Relaxed surfaces of Sc2TcNi (P4/mmm)

Miller indices refer to the conventional cell with roughly a = 3.2 Å, c = 6.2 Å. A slab's termination, or an adsorbate's site, needn't be the most stable one. Unless it was free, the lattice is the bulk crystal's, which may come from another functional.

A (001) slab (2 Ni, 4 Sc and 2 Tc atoms, net moment 0.6 μB), relaxed in r2SCAN with the first 4 atoms held:
8
Lattice="3.2157 0 0 0 3.2157 0 0 0 25.9142" pbc="T T F"
Tc 1.608 1.608 10.595
Sc 0 0 12.174
Ni 1.608 1.608 13.74
Sc 0 0 15.305
Ni 1.608 1.608 7.728
Sc 0 0 8.973
Tc 1.608 1.608 16.924
Sc 0 0 18.403

A (001) slab (4 Ni, 8 Sc and 4 Tc atoms, net moment 1.7 μB), relaxed in r2SCAN:
16
Lattice="3.2157 0 0 0 6.4314 0 0 0 27.4795" pbc="T T F"
Ni 1.608 4.824 7.759
Sc 0 3.225 9.023
Sc 0 6.422 9.023
Tc 1.608 1.608 10.578
Tc 1.608 4.824 10.587
Sc 0 0 12.172
Sc 0 3.216 12.172
Ni 1.608 4.824 13.71
Ni 1.608 1.608 13.769
Sc 0 0 15.308
Sc 0 3.216 15.308
Tc 1.608 1.608 16.893
Tc 1.608 4.824 16.901
Sc 0 0.01 18.457
Sc 0 3.206 18.457
Ni 1.608 1.608 19.721

A (101) slab (8 Ni, 16 Sc and 8 Tc atoms), relaxed in r2SCAN:
32
Lattice="3.2157 0 0 0 14.1282 0 0 0 26.3528" pbc="T T F"
Sc 0 10.487 7.924
Tc 1.608 12.687 7.947
Sc 0 3.962 8.33
Ni 1.608 2.136 9.192
Ni 1.608 9.047 9.272
Sc 0 6.969 9.489
Sc 0 0.089 9.555
Tc 1.608 11.872 9.985
Tc 1.608 4.854 10.196
Sc 0 9.73 11.135
Sc 0 2.727 11.169
Ni 1.608 7.623 11.682
Ni 1.608 0.574 11.763
Sc 0 5.566 12.398
Sc 0 12.626 12.378
Tc 1.608 10.482 13.132
Tc 1.608 3.391 13.221
Sc 0 1.247 13.974
Sc 0 8.307 13.955
Ni 1.608 13.3 14.59
Ni 1.608 6.25 14.671
Sc 0 4.143 15.218
Sc 0 11.146 15.184
Tc 1.608 9.019 16.157
Tc 1.608 2.001 16.368
Sc 0 13.784 16.798
Sc 0 6.904 16.864
Ni 1.608 4.827 17.08
Ni 1.608 11.737 17.161
Sc 0 9.911 18.023
Tc 1.608 1.186 18.405
Sc 0 3.387 18.429

A (102) slab (5 Ni, 10 Sc and 5 Tc atoms), relaxed in r2SCAN:
20
Lattice="3.2157 0 0 0 8.9958 0 0 0 23.9037" pbc="T T F"
Sc 0 1.061 7.428
Sc 0 5.662 7.504
Tc 1.608 7.926 7.464
Ni 1.608 3.297 7.757
Ni 1.608 1.06 9.628
Sc 0 3.296 9.729
Tc 1.608 5.631 9.656
Sc 0 7.861 9.741
Sc 0 5.492 11.917
Sc 0 1.004 11.987
Tc 1.608 3.248 11.952
Ni 1.608 7.746 11.952
Tc 1.608 0.865 14.248
Sc 0 3.201 14.175
Sc 0 7.631 14.163
Ni 1.608 5.436 14.276
Ni 1.608 3.199 16.147
Sc 0 0.834 16.4
Tc 1.608 7.567 16.439
Sc 0 5.435 16.476

A (110) slab (5 Ni, 10 Sc and 5 Tc atoms, net moment 3 μB), relaxed in r2SCAN:
20
Lattice="4.5477 0 0 0 6.2897 0 0 0 23.9954" pbc="T T F"
Sc 0 1.593 7.431
Sc 0 4.697 7.431
Tc 2.274 0 7.557
Ni 2.274 3.145 7.687
Tc 0 0 9.592
Ni 0 3.145 9.619
Sc 2.274 1.588 9.78
Sc 2.274 4.702 9.78
Tc 2.274 0 11.998
Sc 0 1.563 11.998
Ni 2.274 3.145 11.998
Sc 0 4.727 11.998
Sc 2.274 1.588 14.215
Sc 2.274 4.702 14.215
Tc 0 0 14.404
Ni 0 3.145 14.376
Ni 2.274 3.145 16.308
Tc 2.274 0 16.438
Sc 0 1.593 16.564
Sc 0 4.697 16.564

A (211) slab (16 Ni, 32 Sc and 16 Tc atoms, net moment 0.7 μB), relaxed in r2SCAN:
64
Lattice="7.1905 0 0 1.4381 12.9041 0 0 0 26.1154" pbc="T T F"
Sc 1.763 3.087 7.783
Sc 5.911 8.766 7.857
Tc 5.57 12.13 7.996
Sc 2.81 12.049 8.302
Sc 5.87 5.587 8.392
Ni 7.681 10.473 8.404
Ni 3.957 3.691 8.692
Tc 7.791 7.116 8.783
Tc 3.412 1.129 8.941
Sc 5.998 2.362 9.062
Sc 2.699 8.934 9.106
Ni 4.9 10.448 9.485
Ni 0.665 4.27 9.587
Sc 2.844 5.894 9.796
Tc 1.052 1.2 9.954
Tc 4.995 7.574 10.047
Sc 7.291 12.352 10.021
Sc 7.124 9.269 10.627
Ni 5.148 4.5 10.747
Ni 2.244 10.969 10.775
Sc 2.927 2.999 10.89
Sc 7.16 6.23 11.272
Sc 4.391 12.588 11.261
Tc 5.095 1.478 11.507
Tc 2.121 7.897 11.561
Sc 7.195 3.096 11.968
Sc 4.25 9.52 11.956
Ni 2.086 4.9 12.386
Ni 6.46 11.288 12.403
Sc 4.245 6.485 12.532
Sc 0.059 0.066 12.695
Tc 2.205 1.727 13.025
Tc 6.436 8.241 13.017
Sc 1.39 9.903 13.347
Sc 4.395 3.483 13.51
Ni 3.618 11.584 13.639
Ni 6.555 5.068 13.656
Sc 4.391 0.448 14.086
Sc 1.446 6.873 14.074
Tc 6.519 2.071 14.481
Tc 3.546 8.49 14.535
Sc 1.481 3.738 14.77
Sc 5.688 10.284 14.781
Sc 5.714 6.969 15.152
Ni 3.493 5.468 15.295
Ni 7.835 11.903 15.267
Sc 1.516 0.7 15.415
Tc 3.645 2.394 15.995
Sc 2.787 10.52 16.021
Tc 7.588 8.768 16.088
Sc 5.796 4.074 16.246
Ni 0.785 5.698 16.455
Ni 5.179 12.425 16.557
Sc 5.942 1.034 16.936
Sc 2.643 7.606 16.98
Tc 5.228 8.839 17.101
Tc 0.85 2.853 17.259
Ni 4.683 6.277 17.35
Sc 2.77 4.381 17.649
Ni 2.397 12.399 17.638
Sc 7.269 10.824 17.74
Tc 4.509 10.742 18.046
Sc 2.73 1.202 18.185
Sc 6.877 6.881 18.259

A (103) slab (12 Ni, 24 Sc and 12 Tc atoms, net moment 5.3 μB), relaxed in r2SCAN:
48
Lattice="3.2157 0 0 0 23.0328 0 0 0 25.4376" pbc="T T F"
Sc 0 3.037 7.705
Ni 1.608 0.891 7.799
Sc 0 14.326 8.008
Tc 1.608 4.954 8.483
Tc 1.608 16.409 8.457
Sc 0 7.077 8.738
Sc 0 18.498 8.758
Ni 1.608 20.454 9.539
Sc 0 22.688 9.539
Ni 1.608 8.986 9.596
Sc 0 11.291 9.568
Tc 1.608 2.14 9.813
Tc 1.608 13.677 9.992
Sc 0 4.379 10.607
Sc 0 15.898 10.656
Ni 1.608 6.523 10.958
Ni 1.608 18.019 10.976
Sc 0 8.61 11.539
Sc 0 20.145 11.513
Tc 1.608 10.935 11.683
Tc 1.608 22.449 11.722
Sc 0 1.585 12.117
Sc 0 13.128 12.158
Ni 1.608 3.782 12.669
Ni 1.608 15.346 12.768
Sc 0 6 13.28
Sc 0 17.544 13.321
Tc 1.608 19.712 13.715
Tc 1.608 8.193 13.755
Sc 0 10.518 13.899
Sc 0 22.016 13.925
Ni 1.608 1.109 14.462
Ni 1.608 12.605 14.48
Sc 0 3.23 14.782
Sc 0 14.75 14.831
Tc 1.608 5.452 15.445
Tc 1.608 16.989 15.625
Ni 1.608 10.142 15.842
Sc 0 7.838 15.87
Sc 0 19.473 15.899
Ni 1.608 21.707 15.899
Sc 0 0.63 16.68
Sc 0 12.051 16.7
Tc 1.608 2.719 16.981
Tc 1.608 14.174 16.955
Sc 0 4.803 17.43
Ni 1.608 18.237 17.638
Sc 0 16.092 17.732

A (113) slab (14 Ni, 28 Sc and 14 Tc atoms, net moment 0.8 μB), relaxed in r2SCAN:
56
Lattice="9.0954 0 0 2.2738 9.2787 0 0 0 25.6896" pbc="T T F"
Sc 2.103 4.393 7.385
Sc 6.879 4.939 7.917
Tc 2.209 7.137 7.982
Ni 2.15 2.066 8.543
Ni 7.025 2.072 8.498
Sc 4.64 8.622 8.503
Sc 8.803 8.661 8.544
Tc 9.445 6.02 8.934
Tc 4.003 5.831 9.061
Ni 9.055 0.412 9.241
Sc 4.627 2.863 9.224
Sc 9.082 3.147 9.344
Ni 4.457 0.298 9.897
Tc 2.445 4.408 10.067
Sc 6.778 6.955 10.202
Tc 6.79 4.306 10.337
Sc 2.229 7.377 10.491
Sc 2.191 1.369 10.912
Sc 6.872 1.455 10.946
Ni 4.621 8.008 11.302
Ni 8.929 8.068 11.259
Sc 4.579 5.277 11.746
Sc 9.099 5.332 11.651
Tc 4.536 2.555 11.948
Tc 9.114 2.634 12.03
Sc 6.805 9.146 12.547
Sc 11.339 9.22 12.732
Ni 2.274 6.395 12.845
Ni 6.822 6.395 12.845
Sc 2.304 3.571 12.957
Sc 6.838 3.645 13.143
Tc 2.255 0.878 13.66
Tc 6.833 0.957 13.741
Sc 9.064 7.513 13.943
Sc 4.544 7.459 14.039
Ni 4.714 4.723 14.431
Ni 9.023 4.783 14.388
Sc 4.497 2.057 14.744
Sc 9.178 2.144 14.778
Sc 2.318 5.414 15.199
Tc 6.853 8.485 15.352
Sc 6.866 5.836 15.488
Tc 2.103 8.383 15.622
Ni 6.913 3.214 15.792
Sc 2.287 0.365 16.346
Ni 2.314 3.1 16.448
Sc 6.742 0.649 16.466
Tc 9.64 6.96 16.628
Tc 4.198 6.771 16.755
Ni 9.219 1.446 17.147
Sc 4.84 4.13 17.145
Ni 4.344 1.44 17.191
Sc 9.003 4.169 17.187
Tc 2.338 5.654 17.707
Sc 6.764 7.852 17.773
Sc 2.445 8.398 18.304

A (112) slab (12 Ni, 24 Sc and 12 Tc atoms), relaxed in r2SCAN:
48
Lattice="7.7616 0 0 0 9.0954 0 0 0 25.9559" pbc="T T F"
Ni 1.468 0.227 7.909
Sc 1.815 6.74 8.036
Tc 4.644 6.837 8.015
Sc 6.386 0.054 8.326
Sc 2.51 2.536 8.353
Sc 6.295 4.376 8.403
Tc 3.629 8.681 9.048
Ni 7.4 6.784 9.232
Ni 7.656 2.208 9.337
Tc 3.853 4.92 9.278
Sc 5.006 2.189 10.223
Sc 1.111 4.566 10.234
Sc 1.075 0 10.268
Sc 5.196 6.858 10.509
Tc 2.476 2.298 10.989
Tc 2.49 6.818 10.955
Ni 6.318 0.049 11.09
Ni 6.294 4.459 11.058
Sc 7.599 2.279 12.071
Sc 3.697 4.51 12.082
Sc 7.654 6.795 12.105
Sc 3.668 9.092 12.055
Ni 4.981 2.248 12.978
Tc 1.1 4.551 12.978
Ni 4.981 6.819 12.978
Tc 1.1 9.072 12.978
Sc 2.363 2.279 13.884
Sc 6.265 4.51 13.873
Sc 2.308 6.795 13.851
Sc 6.294 9.092 13.901
Ni 3.644 0.049 14.866
Ni 3.668 4.459 14.898
Tc 7.486 2.298 14.967
Tc 7.472 6.818 15.001
Sc 4.766 6.858 15.446
Sc 1.125 0 15.687
Sc 4.956 2.189 15.733
Sc 1.089 4.566 15.722
Ni 2.306 2.208 16.619
Tc 6.109 4.92 16.678
Ni 2.562 6.784 16.724
Tc 6.333 8.681 16.908
Sc 3.576 0.054 17.63
Sc 7.452 2.536 17.602
Sc 3.667 4.376 17.553
Sc 0.385 6.74 17.92
Tc 5.317 6.837 17.941
Ni 0.733 0.227 18.047

A (112) slab (12 Ni, 24 Sc and 12 Tc atoms, net moment 2.8 μB), relaxed in r2SCAN:
48
Lattice="7.7616 0 0 0 9.0954 0 0 0 25.9559" pbc="T T F"
Ni 1.421 0.119 7.921
Sc 1.808 6.687 7.897
Tc 4.684 6.824 8.064
Sc 6.365 0.078 8.298
Sc 2.435 2.457 8.383
Sc 6.297 4.414 8.369
Tc 3.604 8.632 9.138
Ni 7.45 6.82 9.173
Ni 7.594 2.232 9.348
Tc 3.778 4.987 9.337
Sc 4.982 2.233 10.217
Sc 1.041 4.528 10.22
Sc 1.027 0.028 10.266
Sc 5.298 6.859 10.513
Tc 2.506 6.802 10.745
Tc 2.45 2.298 11.002
Ni 6.293 0.08 11.087
Ni 6.278 4.459 11.056
Sc 3.679 0.024 12.059
Sc 7.588 2.28 12.08
Sc 3.693 4.509 12.099
Sc 7.649 6.809 12.147
Ni 4.981 2.255 12.978
Tc 1.1 4.577 12.978
Ni 4.981 6.841 12.978
Tc 1.1 9.065 12.978
Sc 2.313 6.809 13.809
Sc 6.283 0.024 13.897
Sc 2.374 2.28 13.876
Sc 6.269 4.509 13.857
Ni 3.669 0.08 14.869
Ni 3.684 4.459 14.9
Tc 7.512 2.298 14.954
Tc 7.456 6.802 15.211
Sc 4.664 6.859 15.443
Sc 1.173 0.028 15.69
Sc 4.979 2.233 15.739
Sc 1.159 4.528 15.736
Ni 2.367 2.232 16.607
Tc 6.184 4.987 16.619
Ni 2.512 6.82 16.783
Tc 6.358 8.632 16.818
Sc 7.527 2.457 17.573
Sc 3.665 4.414 17.587
Sc 3.596 0.078 17.658
Tc 5.278 6.824 17.892
Ni 0.779 0.119 18.035
Sc 0.392 6.687 18.059

A (201) slab (14 Ni, 28 Sc and 14 Tc atoms, net moment 3.4 μB), relaxed in r2SCAN with the first 24 atoms held:
56
Lattice="6.4314 0 0 3.2157 12.984 0 0 0 26.1955" pbc="T T F"
Sc 3.216 6.156 10.957
Sc 6.431 6.156 10.957
Ni 4.824 11.132 11.344
Ni 8.039 11.132 11.344
Sc 3.216 3.123 11.732
Sc 6.431 3.123 11.732
Tc 4.824 8.085 12.123
Tc 8.039 8.085 12.123
Sc 3.216 0.063 12.514
Sc 6.431 0.063 12.514
Ni 1.608 5.038 12.902
Ni 4.824 5.038 12.902
Sc 3.216 10.013 13.29
Sc 6.431 10.013 13.29
Tc 1.608 1.991 13.681
Tc 4.824 1.991 13.681
Sc 3.216 6.953 14.072
Sc 6.431 6.953 14.072
Ni 4.824 11.928 14.46
Ni 8.039 11.928 14.46
Sc 3.216 3.92 14.848
Sc 6.431 3.92 14.848
Tc 4.824 8.881 15.239
Tc 8.039 8.881 15.239
Tc 1.558 0.905 8.054
Tc 4.873 0.905 8.054
Ni 5.188 9.635 8.267
Ni 7.675 9.635 8.267
Sc 3.216 3.064 8.492
Sc 6.431 3.171 8.476
Tc 5.328 7.175 8.802
Tc 7.535 7.175 8.802
Sc 3.216 11.952 9.223
Sc 6.431 12.045 9.284
Ni 1.617 4.362 9.953
Ni 4.815 4.362 9.953
Sc 3.216 9.104 10.132
Tc 1.588 1.264 10.212
Tc 4.843 1.264 10.212
Sc 6.431 9.242 10.387
Sc 3.216 0.892 15.516
Sc 6.431 0.891 15.516
Ni 1.608 5.838 16.093
Ni 4.823 5.838 16.093
Sc 3.216 10.839 16.373
Sc 6.431 10.841 16.37
Tc 1.607 2.802 16.9
Tc 4.824 2.802 16.9
Sc 3.216 7.759 17.025
Sc 6.431 7.752 17.025
Ni 4.823 12.858 17.246
Ni 8.04 12.858 17.246
Sc 3.216 4.635 17.895
Sc 6.431 4.634 17.896
Sc 3.216 1.478 18.528
Sc 6.431 1.479 18.529
